Relaxed surfaces of Y3InN (Pm-3m)

Miller indices refer to the conventional cell with roughly a = 4.8 Å. A slab's termination, or an adsorbate's site, needn't be the most stable one. Unless it was free, the lattice is the bulk crystal's, which may come from another functional.

A (100) slab (2 In, 2 N and 6 Y atoms), relaxed in RPBE with the first 5 atoms held:
10
Lattice="4.8623 0 0 0 4.8623 0 0 0 22.5935" pbc="T T F"
Y 2.431 0 6.315
Y 0 2.431 6.315
N 2.431 2.431 6.478
In 0 0 8.831
Y 2.431 2.431 8.831
Y 2.431 0 11.311
Y 0 2.431 11.311
N 2.431 2.431 11.319
In 0 0 13.522
Y 2.431 2.431 13.708

A (100) slab with N added as an adsorbate (4 In, 5 N and 12 Y atoms), relaxed in RPBE with the first 10 atoms held:
21
Lattice="4.8623 4.8623 0 -4.8623 4.8623 0 0 0 22.5935" pbc="T T F"
Y -2.431 2.431 6.437
Y 2.431 2.431 6.437
In 0 0 6.618
In 0 4.862 6.618
N -2.431 2.431 8.831
Y 0 2.431 8.831
N 2.431 2.431 8.831
Y -2.431 4.862 8.831
Y 2.431 4.862 8.831
Y 0 7.293 8.831
In 0 4.862 11.192
Y -2.431 2.43 11.345
Y 2.431 2.43 11.345
In 0 0 11.364
N -2.43 7.293 13.655
N 2.43 7.293 13.655
Y 0 2.552 13.927
Y -2.309 4.862 13.927
Y 2.309 4.862 13.927
Y 0 7.172 13.926
N 0 4.864 14.414

A (100) slab with H added as an adsorbate (1 H, 4 In, 4 N and 12 Y atoms), relaxed in RPBE with the first 10 atoms held:
21
Lattice="4.8623 4.8623 0 -4.8623 4.8623 0 0 0 22.5935" pbc="T T F"
Y -2.431 2.431 6.437
Y 2.431 2.431 6.437
In 0 0 6.618
In 0 4.862 6.618
N -2.431 2.431 8.831
Y 0 2.431 8.831
N 2.431 2.431 8.831
Y -2.431 4.862 8.831
Y 2.431 4.862 8.831
Y 0 7.293 8.831
In 0 0 11.321
Y -2.431 2.431 11.295
Y 2.431 2.431 11.295
In 0 4.862 11.363
N -2.431 2.431 13.703
N 2.431 2.431 13.703
Y 0 2.439 13.765
Y -2.423 4.862 13.765
Y 2.423 4.862 13.765
Y 0 7.286 13.765
H 0 0 14.644

A (100) slab with H added as an adsorbate (1 H, 4 In, 4 N and 12 Y atoms), relaxed in RPBE with the first 10 atoms held:
21
Lattice="4.8623 4.8623 0 -4.8623 4.8623 0 0 0 22.5935" pbc="T T F"
Y -2.431 2.431 6.437
Y 2.431 2.431 6.437
In 0 0 6.618
In 0 4.862 6.618
N -2.431 2.431 8.831
Y 0 2.431 8.831
N 2.431 2.431 8.831
Y -2.431 4.862 8.831
Y 2.431 4.862 8.831
Y 0 7.293 8.831
In 0 9.723 11.237
In 0 4.869 11.268
Y -2.411 2.441 11.351
Y 2.411 2.441 11.351
N -2.435 7.206 13.669
N 2.435 7.206 13.669
Y 0 7.774 13.818
Y 0 1.97 13.862
Y -1.92 4.908 13.937
Y 1.92 4.908 13.937
H 0 3.956 14.847

A (100) slab with OH added as an adsorbate (1 H, 4 In, 4 N, 1 O and 12 Y atoms), relaxed in RPBE with the first 10 atoms held:
22
Lattice="4.8623 4.8623 0 -4.8623 4.8623 0 0 0 22.5935" pbc="T T F"
Y -2.431 2.431 6.437
Y 2.431 2.431 6.437
In 0 0 6.618
In 0 4.862 6.618
N -2.431 2.431 8.831
Y 0 2.431 8.831
N 2.431 2.431 8.831
Y -2.431 4.862 8.831
Y 2.431 4.862 8.831
Y 0 7.293 8.831
In 0 0 11.319
Y -2.431 2.431 11.297
Y 2.431 2.431 11.297
In 0 4.862 11.375
N -2.431 2.431 13.691
N 2.431 2.431 13.691
Y 0 2.42 13.781
Y -2.443 4.862 13.781
Y 2.443 4.862 13.781
Y 0 7.305 13.781
O 0 0 14.822
H 0 0 15.802
